Relaxed structures from a DFT study of an O vacancy in amorphous InGaZnO4 (cooled at 270 K/ps)

They can include metastable forms and reference structures, such as a clean host or a free molecule. Learned potentials proposed many of the starting structures, and made any amorphous part.

A periodic cell (Ga24In24O95Zn24, charge +2), relaxed in r2SCAN:
167
Lattice="13.0541 0 0 0 13.0541 0 0 0 13.0541" pbc="T T T"
O 11.108 4.264 0.232
O 9.642 1.994 0.337
O 4.316 11.785 0.276
O 9.974 11.753 0.427
In 4.726 6.91 0.597
O 9.433 8.242 0.633
O 7.153 10.336 0.665
Zn 7.993 6.99 0.926
Zn 3.729 3.394 1.015
Zn 6.635 4.515 1.006
O 0.255 12.145 1.017
In 2.448 12.622 0.953
O 0.013 2.466 1.051
O 2.12 9.96 1.14
Ga 11.207 2.646 1.221
O 8.634 5.128 1.176
Zn 9.431 0.291 1.318
O 4.717 9.174 1.286
In 9.09 10.153 1.379
Ga 0.344 10.098 1.549
O 3.052 1.565 1.622
Zn 6.624 1.639 1.776
Zn 12.097 6.875 1.808
O 6.378 6.369 1.863
O 0.338 5.25 2.029
In 5.522 11.062 1.968
O 5.64 3.268 2.082
O 3.058 7.035 2.053
Ga 3.116 8.882 2.235
O 12.804 8.54 2.41
O 11.05 0.619 2.522
O 5.739 0.074 2.575
O 2.819 4.216 2.619
Ga 12.563 12.709 2.636
O 8.268 1.023 2.729
In 1.508 2.474 2.697
Zn 9.598 4.852 2.769
Ga 1.946 5.822 2.817
O 3.197 12.056 2.841
O 10.852 3.317 2.954
O 9.992 10.101 3.215
Zn 4.05 0.725 3.305
O 0.04 11.02 3.302
O 11.039 6.164 3.362
Zn 4.534 3.844 3.635
O 6.939 10.893 3.615
O 0.728 0.6 3.689
Ga 6.739 6.286 3.686
In 12.426 4.674 3.944
In 9.871 1.633 4.011
O 3.426 9.165 3.958
O 8.383 5.67 4.09
In 11.883 9.305 4.071
Zn 1.798 11.953 4.098
In 7.076 12.977 4.246
O 6.44 8.003 4.262
O 3.636 2.256 4.381
O 5.141 5.586 4.353
O 1.029 6.137 4.427
O 0.731 3.195 4.569
Ga 9.455 10.892 4.781
Ga 6.729 9.666 4.988
In 4.514 7.665 5.085
O 9.138 12.716 5.051
Zn 0.018 1.525 5.312
O 9.291 3.225 5.25
In 9.989 6.35 5.279
O 6.849 1.853 5.371
Zn 2.285 9.67 5.434
O 0.444 8.928 5.535
O 5.336 12.697 5.529
O 11.176 10.875 5.571
O 10.894 8.221 5.655
O 11.212 1.516 5.774
O 11.385 4.714 5.902
Ga 1.262 7.241 5.866
O 8.321 9.93 5.859
O 2.331 11.52 5.902
O 5.223 9.637 6.048
In 2.594 2.876 6.083
Ga 7.742 3.217 6.205
O 3.157 4.874 6.314
Zn 5 5.011 6.338
O 2.877 7.983 6.289
Zn 10.877 12.692 6.294
Ga 5.604 1.146 6.525
Zn 4.335 11.384 6.493
Ga 10.498 3.049 6.74
O 1.261 1.22 6.805
O 6.746 4.576 6.771
Zn 12.104 9.613 6.781
Zn 9.398 8.708 6.933
O 9.007 6.832 7.034
O 5.327 6.91 7.069
Zn 1.017 12.322 7.147
O 4.276 2.192 7.218
In 12.739 4.814 7.475
O 0.867 6.514 7.524
O 12.122 12.326 7.669
O 8.864 3.012 7.772
In 7.205 6.408 7.849
O 1.374 3.648 7.893
In 4.9 8.764 8.041
Zn 2.589 5.378 8.057
O 6.401 0.859 8.204
O 11.615 3.161 8.26
O 4.592 10.864 8.375
Ga 1.131 1.946 8.57
O 12.638 9.207 8.563
O 9.725 9.719 8.602
O 6.937 8.466 8.73
O 1.671 11.671 8.775
Zn 8.027 0.299 9.113
O 3.178 8.421 9.105
In 4.703 1.636 9.201
O 11.852 5.719 9.187
Zn 12.916 7.278 9.158
Ga 8.057 9.759 9.414
Ga 11.742 12.953 9.354
Ga 8.426 3.611 9.451
O 7.426 5.152 9.528
In 1.667 9.759 9.468
O 7.388 11.484 9.534
O 9.96 0.472 9.565
O 2.652 1.593 9.585
Ga 11.234 9.819 9.639
O 0.065 1.071 9.771
Ga 5.559 11.36 9.819
Ga 11.569 4.088 9.949
O 3.05 5.505 9.862
O 7.876 2.027 10.389
O 11.752 11.386 10.419
In 2.456 12.667 10.394
O 4.71 12.89 10.496
Zn 2.856 7.253 10.593
O 0.906 8.039 10.641
O 5.086 2.956 10.739
O 9.908 3.679 10.697
O 11.181 8.493 10.955
O 12.886 3.678 11.125
Zn 7.258 6.024 11.227
O 8.403 9.238 11.191
O 5.476 10.088 11.218
O 2.292 10.735 11.224
In 3.529 4.216 11.326
In 9.909 1.563 11.36
Ga 6.653 2.656 11.656
O 9.201 6.263 11.66
Ga 9.657 8.002 11.847
O 11.735 0.767 12.027
In 0.518 1.869 11.961
Ga 12.758 8.277 12.022
O 1.97 0.459 12.199
O 7.48 4.19 12.221
Ga 6.817 9.303 12.203
O 3.504 7.794 12.255
Zn 5.224 0.049 12.367
O 6.595 7.434 12.438
In 3.66 9.862 12.457
In 11.837 11.797 12.493
O 2.048 3.655 12.647
Ga 9.441 4.649 12.583
O 6.449 1.336 12.891
In 0.152 4.719 12.993
O 4.67 4.858 13.006
O 12.555 6.75 12.96
O 12.495 9.833 12.976

A periodic cell (Ga24In24O95Zn24, charge +2), relaxed in r2SCAN:
167
Lattice="13.0541 0 0 0 13.0541 0 0 0 13.0541" pbc="T T T"
O 11.109 4.251 0.24
O 9.655 1.972 0.32
O 4.318 11.771 0.294
O 9.97 11.742 0.413
In 4.726 6.902 0.615
O 9.432 8.218 0.646
O 7.163 10.316 0.674
Zn 7.993 6.964 0.934
Zn 3.718 3.394 1.032
Zn 6.621 4.495 0.998
O 0.256 12.127 1.043
In 2.448 12.606 0.97
O 0.014 2.462 1.062
Ga 11.205 2.631 1.222
O 8.619 5.094 1.175
O 2.116 9.945 1.164
Zn 9.431 0.278 1.314
O 4.721 9.162 1.303
In 9.106 10.138 1.381
O 3.044 1.557 1.635
Ga 0.341 10.076 1.591
Zn 6.622 1.626 1.781
Zn 12.094 6.874 1.841
O 6.374 6.35 1.87
In 5.538 11.043 1.982
O 5.627 3.25 2.085
O 0.345 5.241 2.061
O 3.06 7.028 2.082
Ga 3.121 8.875 2.256
O 11.045 0.588 2.535
O 12.806 8.53 2.469
O 5.739 0.058 2.583
O 2.814 4.219 2.645
O 8.268 1.013 2.727
In 1.508 2.472 2.716
Ga 12.562 12.69 2.662
Zn 9.587 4.81 2.763
Ga 1.94 5.829 2.862
O 3.199 12.046 2.853
O 10.852 3.284 2.959
O 10.015 10.124 3.209
Zn 4.048 0.716 3.311
O 11.014 6.118 3.342
O 0.056 11.013 3.342
Zn 4.53 3.831 3.647
O 6.95 10.876 3.639
O 0.725 0.599 3.705
Ga 6.729 6.261 3.692
In 9.872 1.611 4.017
In 12.418 4.673 3.96
O 3.446 9.162 3.977
O 8.358 5.607 4.091
In 11.893 9.291 4.15
Zn 1.799 11.945 4.107
O 6.446 7.978 4.277
In 7.077 12.972 4.25
O 3.623 2.244 4.39
O 5.133 5.571 4.366
O 1.002 6.187 4.462
O 0.732 3.202 4.588
Ga 9.433 10.891 4.765
Ga 6.755 9.634 5.009
In 4.515 7.648 5.105
O 9.128 12.718 5.059
Zn 0.019 1.529 5.317
O 9.305 3.202 5.259
In 9.955 6.322 5.264
O 6.848 1.858 5.374
Zn 2.322 9.681 5.454
O 5.357 12.694 5.542
O 10.881 8.151 5.584
O 0.443 9.032 5.65
O 11.151 10.886 5.568
O 11.22 1.495 5.808
O 11.382 4.698 5.913
Ga 1.218 7.303 5.907
O 8.348 9.905 5.871
O 2.389 11.536 5.903
In 2.598 2.878 6.099
O 5.245 9.614 6.069
Ga 7.752 3.216 6.205
O 3.171 4.866 6.33
O 2.872 7.983 6.303
Zn 10.877 12.694 6.296
Zn 5.013 4.999 6.356
Ga 5.617 1.144 6.536
Zn 4.388 11.368 6.506
O 1.253 1.232 6.823
Ga 10.505 3.042 6.756
O 6.765 4.579 6.774
Zn 9.531 8.704 6.912
Zn 12.287 10.044 6.911
O 9.024 6.836 7.044
O 5.329 6.896 7.086
O 4.273 2.171 7.23
Zn 1.141 12.364 7.165
In 12.736 4.826 7.482
O 0.87 6.521 7.548
O 12.161 12.176 7.647
O 8.871 3.001 7.779
O 1.373 3.657 7.906
In 7.225 6.414 7.855
Zn 2.593 5.388 8.065
In 4.9 8.744 8.062
O 6.406 0.847 8.215
O 11.629 3.158 8.272
O 4.597 10.847 8.39
Ga 1.122 1.965 8.593
O 12.665 9.222 8.606
O 9.744 9.696 8.612
O 6.926 8.441 8.768
O 1.671 11.651 8.801
Zn 8.04 0.274 9.108
O 3.182 8.405 9.133
In 4.701 1.617 9.21
O 11.862 5.716 9.208
Zn 12.92 7.282 9.167
Ga 11.767 12.882 9.337
Ga 8.07 9.732 9.409
O 9.992 0.437 9.528
Ga 8.434 3.6 9.458
O 7.433 5.138 9.53
In 1.673 9.739 9.509
O 7.399 11.46 9.532
O 2.646 1.589 9.601
O 0.058 1.028 9.746
Ga 11.233 9.777 9.677
Ga 5.571 11.342 9.83
O 3.061 5.488 9.874
Ga 11.582 4.083 9.964
O 7.903 1.996 10.39
O 11.754 11.353 10.441
In 2.46 12.658 10.411
O 4.712 12.872 10.503
Zn 2.857 7.228 10.618
O 9.92 3.659 10.701
O 0.912 8.014 10.673
O 5.097 2.93 10.751
O 11.189 8.456 10.984
O 12.897 3.659 11.139
Zn 7.256 6.005 11.23
O 8.415 9.218 11.194
O 5.483 10.081 11.237
In 9.94 1.534 11.337
In 3.542 4.197 11.336
O 2.292 10.73 11.253
Ga 6.672 2.619 11.656
O 9.2 6.236 11.669
Ga 9.655 7.974 11.862
O 11.755 0.746 12.033
In 0.526 1.859 11.987
Ga 12.767 8.257 12.054
O 1.97 0.445 12.215
O 7.481 4.162 12.214
Ga 6.829 9.287 12.208
O 3.504 7.786 12.276
Zn 5.231 0.024 12.378
O 6.598 7.418 12.445
In 3.667 9.851 12.477
In 11.849 11.778 12.515
Ga 9.438 4.619 12.587
O 2.058 3.645 12.664
O 6.463 1.306 12.896
In 0.156 4.706 13.021
O 4.674 4.851 13.017
O 12.566 6.735 12.998
O 12.494 9.81 13.011

A periodic cell (Ga24In24O95Zn24, charge +2), relaxed in HSE06:
167
Lattice="13.0541 0 0 0 13.0541 0 0 0 13.0541" pbc="T T T"
O 11.108 4.281 0.244
O 9.678 1.979 0.342
O 4.317 11.787 0.308
O 9.995 11.733 0.455
In 4.734 6.911 0.604
O 9.433 8.244 0.64
O 7.175 10.327 0.688
Zn 7.997 6.978 0.93
Zn 3.712 3.4 1.021
Zn 6.622 4.517 1.016
O 0.253 12.13 1.033
In 2.444 12.623 0.966
O 0.007 2.466 1.055
Ga 11.21 2.674 1.231
O 8.63 5.118 1.189
O 2.122 9.931 1.159
Zn 9.469 0.289 1.342
O 4.727 9.183 1.307
In 9.108 10.142 1.393
O 3.025 1.564 1.626
Ga 0.35 10.091 1.558
Zn 6.629 1.624 1.79
Zn 12.115 6.865 1.815
O 6.375 6.369 1.875
O 0.34 5.242 2.028
O 3.06 7.025 2.044
In 5.545 11.062 1.972
O 5.635 3.256 2.084
Ga 3.131 8.869 2.247
O 12.753 8.554 2.408
O 5.743 0.064 2.6
O 11.053 0.588 2.572
O 2.81 4.203 2.624
In 1.497 2.465 2.709
Ga 12.57 12.694 2.654
O 8.275 1.011 2.75
Zn 9.594 4.851 2.787
Ga 1.95 5.81 2.809
O 3.174 12.067 2.845
O 10.844 3.305 2.962
O 9.979 10.098 3.234
Zn 4.042 0.732 3.286
O 0.044 11.008 3.314
O 11.047 6.142 3.38
Zn 4.526 3.84 3.635
O 6.919 10.891 3.63
O 0.724 0.594 3.703
Ga 6.737 6.291 3.697
In 9.874 1.622 4.027
In 12.429 4.667 3.95
O 3.419 9.136 3.971
O 8.387 5.694 4.099
In 11.873 9.314 4.078
Zn 1.796 11.955 4.12
O 6.432 8.003 4.272
In 7.082 12.967 4.261
O 3.628 2.25 4.389
O 5.144 5.585 4.365
O 1.041 6.114 4.418
O 0.715 3.189 4.551
Ga 9.457 10.885 4.803
Ga 6.723 9.664 4.994
In 4.524 7.67 5.103
O 9.134 12.702 5.064
Zn 0.023 1.533 5.326
O 9.294 3.212 5.261
In 9.997 6.342 5.288
O 6.871 1.827 5.416
Zn 2.271 9.633 5.445
O 0.436 8.884 5.527
O 10.877 8.217 5.647
O 11.173 10.857 5.594
O 5.396 12.661 5.584
O 11.212 1.509 5.786
O 11.393 4.712 5.914
Ga 1.265 7.206 5.86
O 8.312 9.922 5.861
O 2.33 11.484 5.917
In 2.637 2.824 6.117
O 5.223 9.615 6.062
Ga 7.752 3.208 6.223
Zn 5.017 5.029 6.343
O 2.876 7.938 6.281
Zn 10.886 12.681 6.311
O 3.184 4.802 6.363
Zn 4.338 11.362 6.505
Ga 5.654 1.101 6.578
Ga 10.499 3.04 6.746
O 1.276 1.213 6.815
O 6.761 4.569 6.78
Zn 12.1 9.547 6.779
Zn 9.377 8.697 6.938
O 9.007 6.819 7.031
O 5.354 6.912 7.082
O 4.293 2.116 7.244
Zn 1.034 12.309 7.179
In 12.735 4.795 7.49
O 0.865 6.481 7.513
O 12.133 12.345 7.688
O 8.872 3.009 7.784
O 1.359 3.626 7.915
In 7.221 6.387 7.856
Zn 2.573 5.335 8.083
In 4.931 8.754 8.058
O 6.418 0.848 8.264
O 11.601 3.168 8.271
O 4.628 10.843 8.39
Ga 1.144 1.925 8.585
O 12.643 9.194 8.572
O 9.731 9.692 8.619
O 6.951 8.447 8.749
O 1.673 11.657 8.814
O 3.199 8.429 9.102
Zn 8.045 0.273 9.155
In 4.709 1.616 9.229
O 11.892 5.702 9.211
Zn 12.944 7.27 9.154
Ga 8.068 9.741 9.432
Ga 11.751 12.942 9.378
Ga 8.442 3.602 9.464
O 7.448 5.145 9.534
In 1.697 9.753 9.494
O 9.974 0.467 9.598
O 2.664 1.554 9.587
Ga 11.244 9.801 9.647
O 7.397 11.46 9.56
O 0.064 1.074 9.783
Ga 5.57 11.344 9.842
O 3.074 5.499 9.882
Ga 11.582 4.078 9.966
O 7.898 2.031 10.416
O 11.741 11.369 10.432
In 2.468 12.654 10.42
O 4.715 12.871 10.512
Zn 2.887 7.26 10.594
O 0.924 8.044 10.643
O 9.921 3.674 10.709
O 5.086 2.941 10.758
O 11.19 8.486 10.974
O 12.873 3.65 11.162
Zn 7.271 6.015 11.236
O 8.409 9.224 11.205
O 2.337 10.725 11.234
In 3.55 4.222 11.342
O 5.494 10.098 11.26
In 9.932 1.567 11.371
Ga 6.663 2.648 11.667
O 9.206 6.263 11.683
Ga 9.665 8 11.86
O 11.74 0.733 12.022
In 0.502 1.845 11.977
Ga 12.775 8.268 12.024
O 1.95 0.441 12.212
O 7.484 4.183 12.234
Ga 6.833 9.299 12.226
O 3.545 7.805 12.257
Zn 5.234 0.032 12.379
O 6.606 7.433 12.455
In 3.676 9.863 12.488
In 11.837 11.775 12.503
O 2.06 3.67 12.644
Ga 9.44 4.652 12.6
O 6.452 1.331 12.899
In 0.162 4.71 12.998
O 4.674 4.868 13.013
O 12.599 6.741 12.962
O 12.533 9.829 12.967

A periodic cell (Ga24In24O95Zn24, charge +2), relaxed in r2SCAN:
167
Lattice="13.0541 0 0 0 13.0541 0 0 0 13.0541" pbc="T T T"
O 11.287 4.139 0.245
O 9.722 2.064 0.273
In 4.757 7.002 0.395
O 4.295 11.768 0.385
O 9.901 11.836 0.37
O 7.175 10.296 0.705
O 9.652 8.238 0.751
In 2.304 12.291 0.843
Zn 3.699 3.977 0.918
Zn 6.737 4.57 0.999
O 0.157 12.177 1.018
O 4.733 9.125 1.086
O 2.078 10.096 1.163
Zn 9.303 0.392 1.255
O 0.203 2.303 1.252
Ga 11.348 2.526 1.293
In 9.133 10.172 1.331
O 8.75 4.927 1.377
Ga 0.271 10.101 1.579
Zn 6.479 1.627 1.691
O 5.455 3.269 1.835
O 6.16 6.249 1.758
Zn 12.177 6.974 1.763
Zn 9.257 6.782 1.94
O 0.4 5.355 1.977
In 5.544 10.949 2.019
Ga 3.233 9.023 2.218
O 3.101 7.199 2.261
O 10.959 0.686 2.412
O 12.823 8.592 2.506
O 5.62 0.053 2.61
O 2.546 0.254 2.645
O 8.171 1.181 2.637
O 2.793 4.244 2.624
Ga 12.475 12.795 2.654
Ga 1.945 5.928 2.862
In 1.6 2.272 2.951
O 11.056 3.233 3.01
Zn 9.404 4.399 3.078
O 10.91 6.182 3.066
O 10.007 10.113 3.175
O 3.772 10.362 3.347
O 0.014 11.111 3.288
Zn 4.574 3.78 3.525
Ga 6.583 6.418 3.506
O 8.393 6.335 3.699
O 6.906 10.866 3.665
Zn 4.134 0.503 3.787
In 12.413 4.748 3.824
O 0.364 0.65 3.974
In 9.908 1.619 4.106
Zn 1.638 12.114 4.097
In 7.106 13.039 4.149
In 11.874 9.424 4.173
O 3.481 2.288 4.311
O 5.951 7.94 4.343
O 5.447 5.23 4.44
O 0.951 6.238 4.406
O 0.75 3.277 4.674
O 9.09 3.489 4.734
Ga 9.297 10.838 4.703
O 9.08 12.685 4.717
Ga 6.533 9.581 4.975
In 9.951 6.455 5.156
Zn 3.214 9.921 5.158
In 4.444 6.836 5.441
O 2.865 8.082 5.435
O 5.206 12.958 5.427
O 7.079 1.894 5.513
O 10.849 8.245 5.536
Zn 12.921 1.702 5.557
O 11.435 5.04 5.647
O 0.424 9.277 5.601
Ga 1.116 7.576 5.698
O 10.954 10.91 5.659
O 2.537 11.702 5.742
O 8.184 9.838 5.785
O 11.095 1.508 5.98
In 2.506 3.085 6.037
O 5.072 9.848 6.09
Ga 8.085 3.324 6.222
O 3.411 5.056 6.287
Ga 5.703 1.319 6.515
Zn 10.566 12.588 6.492
Zn 5.163 4.381 6.631
Zn 4.487 11.67 6.696
O 1.314 1.407 6.942
O 8.932 6.925 6.915
Zn 9.491 8.793 6.873
Zn 12.391 10.265 6.889
O 6.952 4.531 6.956
O 4.412 2.53 7.117
Zn 1.317 12.493 7.081
In 12.62 4.887 7.253
O 0.882 6.674 7.326
O 5.295 6.93 7.342
O 9.222 0.489 7.448
O 12.373 12.236 7.583
O 1.399 3.91 7.721
Ga 10.467 1.897 7.803
O 9.191 3.273 7.803
In 7.255 6.472 7.936
Zn 2.513 5.605 7.958
In 4.99 8.895 8.097
O 6.118 0.685 8.194
O 12.065 3.012 8.393
O 4.721 10.97 8.453
O 12.684 9.335 8.581
O 9.731 9.764 8.61
Zn 7.946 0.158 8.74
Ga 1.049 2.29 8.655
O 1.946 11.751 8.704
O 6.982 8.556 8.773
Zn 13.006 7.358 8.984
O 3.149 8.505 8.982
O 11.985 5.728 9.081
In 4.657 1.756 9.189
Ga 12.171 12.857 9.332
O 10.735 0.956 9.478
Ga 8.569 3.747 9.491
Ga 8.108 9.797 9.503
In 1.675 9.866 9.488
O 7.572 5.261 9.623
O 7.45 11.549 9.645
O 2.701 2.251 9.725
Ga 11.231 9.792 9.655
O 2.981 5.556 9.775
O 0.545 0.885 9.853
Ga 5.612 11.522 9.916
Ga 11.783 4.143 9.955
O 8.08 2.054 10.306
O 11.776 11.393 10.423
In 2.399 12.846 10.409
Zn 2.866 7.284 10.51
O 4.608 13.007 10.516
O 5.276 3.046 10.643
O 0.902 8.106 10.565
O 10.101 3.764 10.664
O 11.147 8.486 10.973
O 0.037 3.679 11.127
In 3.452 4.071 11.074
In 10.144 1.686 11.325
O 8.46 9.238 11.285
O 5.51 10.208 11.254
O 2.21 10.902 11.291
Zn 7.331 6.019 11.388
Ga 6.796 2.602 11.589
O 9.284 6.186 11.858
Ga 9.667 7.939 11.963
Ga 12.769 8.321 11.957
O 11.92 0.832 12.119
In 0.695 1.922 12.181
O 6.413 7.494 12.18
O 3.292 7.873 12.226
Ga 6.817 9.282 12.233
O 2.312 0.63 12.341
O 7.594 4.118 12.288
Zn 5.023 0.132 12.433
In 3.68 9.895 12.35
In 11.778 11.831 12.503
O 2.126 3.666 12.704
Ga 9.537 4.547 12.747
O 4.579 5.039 12.656
O 6.433 1.288 12.808
O 12.607 6.802 12.914
In 0.232 4.809 12.975
O 12.483 9.853 12.971

A periodic cell (Ga24In24O95Zn24, charge +2), relaxed in HSE06:
167
Lattice="13.0541 0 0 0 13.0541 0 0 0 13.0541" pbc="T T T"
O 9.764 2.05 0.271
O 11.278 4.157 0.25
In 4.765 7.009 0.378
O 4.286 11.775 0.397
O 9.92 11.822 0.387
O 7.179 10.293 0.724
O 9.64 8.246 0.756
In 2.298 12.296 0.85
Zn 3.693 3.977 0.906
Zn 6.739 4.585 1.016
O 0.15 12.179 1.02
O 4.732 9.131 1.077
O 2.071 10.113 1.17
Zn 9.327 0.395 1.261
O 0.194 2.297 1.257
Ga 11.348 2.553 1.306
In 9.135 10.174 1.338
O 8.751 4.931 1.388
Ga 0.264 10.115 1.574
Zn 6.475 1.62 1.69
O 5.457 3.273 1.831
O 6.15 6.265 1.764
Zn 12.192 6.975 1.766
O 0.392 5.346 1.969
Zn 9.255 6.785 1.955
In 5.533 10.945 2.024
O 3.069 7.201 2.222
Ga 3.227 9.017 2.194
O 10.959 0.689 2.442
O 12.783 8.619 2.492
O 5.616 0.051 2.618
O 2.538 0.261 2.642
O 8.167 1.166 2.638
O 2.78 4.235 2.609
Ga 12.476 12.802 2.654
Ga 1.941 5.919 2.841
In 1.589 2.27 2.959
O 11.062 3.239 3.021
Zn 9.415 4.407 3.094
O 10.908 6.183 3.071
O 9.987 10.126 3.181
O 3.773 10.336 3.336
O 0.004 11.118 3.286
Zn 4.564 3.79 3.511
Ga 6.578 6.423 3.511
O 8.389 6.324 3.712
O 6.868 10.871 3.672
Zn 4.132 0.517 3.786
In 12.412 4.755 3.826
O 0.369 0.654 3.969
In 9.897 1.606 4.11
Zn 1.63 12.111 4.096
In 7.098 13.033 4.144
In 11.861 9.434 4.165
O 3.468 2.299 4.311
O 5.429 5.243 4.431
O 0.951 6.235 4.381
O 5.959 7.932 4.367
O 0.75 3.282 4.667
O 9.088 3.46 4.735
Ga 9.299 10.847 4.716
O 9.059 12.685 4.717
Ga 6.525 9.584 4.975
Zn 3.224 9.895 5.144
In 9.953 6.472 5.157
O 2.87 8.053 5.423
O 5.205 12.963 5.433
O 7.075 1.887 5.531
In 4.457 6.827 5.464
O 10.806 8.272 5.508
Zn 12.924 1.706 5.551
O 11.449 5.076 5.646
O 0.4 9.242 5.588
Ga 1.121 7.557 5.684
O 10.957 10.915 5.656
O 2.528 11.678 5.738
O 8.17 9.856 5.783
O 11.097 1.506 5.98
In 2.507 3.088 6.032
O 5.064 9.835 6.093
Ga 8.082 3.317 6.221
O 3.422 5.042 6.303
Ga 5.703 1.31 6.526
Zn 10.61 12.593 6.499
Zn 5.166 4.355 6.651
Zn 4.475 11.654 6.683
O 1.329 1.406 6.93
O 6.959 4.545 6.93
O 8.93 6.922 6.912
Zn 9.462 8.796 6.872
Zn 12.389 10.242 6.885
O 4.415 2.519 7.127
Zn 1.332 12.491 7.099
In 12.613 4.885 7.257
O 0.879 6.663 7.313
O 5.308 6.936 7.349
O 9.251 0.464 7.46
O 12.387 12.227 7.594
O 1.386 3.898 7.703
Ga 10.462 1.897 7.805
O 9.173 3.253 7.807
In 7.262 6.465 7.929
Zn 2.499 5.586 7.964
In 5.003 8.894 8.099
O 6.116 0.691 8.207
O 12.059 3.022 8.382
O 4.748 10.961 8.444
Ga 1.073 2.278 8.64
O 12.686 9.34 8.59
O 9.729 9.75 8.624
Zn 7.94 0.105 8.696
O 1.966 11.74 8.716
O 6.983 8.547 8.776
Zn 13.012 7.361 8.974
O 3.165 8.52 8.983
O 12.003 5.723 9.08
In 4.664 1.755 9.204
Ga 12.169 12.864 9.339
O 10.748 0.976 9.481
Ga 8.579 3.749 9.498
Ga 8.107 9.783 9.511
In 1.69 9.862 9.493
O 7.582 5.263 9.61
O 7.444 11.53 9.64
O 2.714 2.254 9.711
Ga 11.233 9.794 9.66
O 0.563 0.877 9.824
O 2.969 5.549 9.783
Ga 11.792 4.138 9.947
Ga 5.609 11.515 9.914
O 8.095 2.085 10.339
O 11.76 11.4 10.421
In 2.392 12.834 10.417
Zn 2.875 7.29 10.502
O 4.598 12.998 10.512
O 0.905 8.115 10.558
O 5.269 3.043 10.654
O 10.114 3.774 10.657
O 11.148 8.496 10.985
O 0.015 3.669 11.148
In 3.45 4.074 11.073
In 10.165 1.708 11.322
O 8.455 9.238 11.292
O 5.52 10.23 11.276
O 2.231 10.893 11.283
Zn 7.34 6.028 11.377
Ga 6.8 2.617 11.598
O 9.287 6.2 11.862
Ga 9.668 7.952 11.972
Ga 12.777 8.326 11.953
O 11.936 0.813 12.078
In 0.685 1.923 12.196
O 6.422 7.503 12.183
O 3.324 7.893 12.21
Ga 6.82 9.289 12.248
O 2.274 0.61 12.337
O 7.595 4.132 12.301
Zn 5.039 0.116 12.425
In 3.692 9.905 12.35
In 11.778 11.83 12.499
O 4.553 5.055 12.649
O 2.115 3.666 12.687
O 6.426 1.297 12.804
Ga 9.533 4.574 12.759
O 12.638 6.808 12.912
In 0.222 4.814 12.968
O 12.507 9.865 12.953
